Relaxed crystal structures

TmAgGe (P-62m), relaxed in r2SCAN:
{"group": "P-62m", "cell": {"a": 7.053, "c": 4.147}, "sites": [["Tm", "3f", 0.4158, 0, 0], ["Ag", "3g", 0.7477, 0, 0.5], ["Ge", "1a", 0, 0, 0], ["Ge", "2d", "1/3", "2/3", 0.5]]}

RhGe (Pm-3m), relaxed in r2SCAN:
{"group": "Pm-3m", "cell": {"a": 3.051}, "sites": [["Rh", "1a", 0, 0, 0], ["Ge", "1b", 0.5, 0.5, 0.5]]}

RhIrGe2 (Pmn21), relaxed in r2SCAN:
{"group": "Pmn2_1", "cell": {"a": 3.466, "b": 5.614, "c": 6.324}, "sites": [["Rh", "2a", 0, 0.7531, 0.2], ["Ir", "2a", 0, 0.2539, 0.2861], ["Ge", "2a", 0, 0.9435, 0.5659], ["Ge", "2a", 0, 0.4439, 0.92]]}

RhIrGe2 (Pmn21), relaxed in LDA:
{"group": "Pmn2_1", "cell": {"a": 3.411, "b": 5.566, "c": 6.26}, "sites": [["Rh", "2a", 0, 0.7556, 0.2], ["Ir", "2a", 0, 0.2565, 0.2912], ["Ge", "2a", 0, 0.9432, 0.568], ["Ge", "2a", 0, 0.4421, 0.9231]]}

RhIr3Ge4 (Pm), relaxed in r2SCAN:
{"group": "Pm", "cell": {"a": 5.589, "b": 3.526, "c": 6.3, "beta": 90.02}, "sites": [["Rh", "1a", 0.7531, 0, 0.2], ["Ir", "1b", 0.248, 0.5, 0.701], ["Ir", "1a", 0.2535, 0, 0.2848], ["Ir", "1b", 0.7477, 0.5, 0.7827], ["Ge", "1a", 0.9447, 0, 0.5675], ["Ge", "1b", 0.0577, 0.5, 0.0684], ["Ge", "1a", 0.443, 0, 0.9181], ["Ge", "1b", 0.5548, 0.5, 0.4142]]}

CoRhGe2 (Pmn21), relaxed in LDA:
{"group": "Pmn2_1", "cell": {"a": 3.225, "b": 5.452, "c": 6.169}, "sites": [["Co", "2a", 0, 0.7544, 0.2], ["Rh", "2a", 0, 0.2585, 0.2971], ["Ge", "2a", 0, 0.9518, 0.567], ["Ge", "2a", 0, 0.4341, 0.9264]]}

CoRhGe2 (P21), relaxed in r2SCAN:
{"group": "P2_1", "cell": {"a": 4.804, "b": 4.753, "c": 4.729, "beta": 89.41}, "sites": [["Co", "2a", 0.1284, 0.135, 0.8826], ["Rh", "2a", 0.3673, 0.8692, 0.3821], ["Ge", "2a", 0.8472, 0.8397, 0.5954], ["Ge", "2a", 0.6779, 0.16, 0.0891]]}
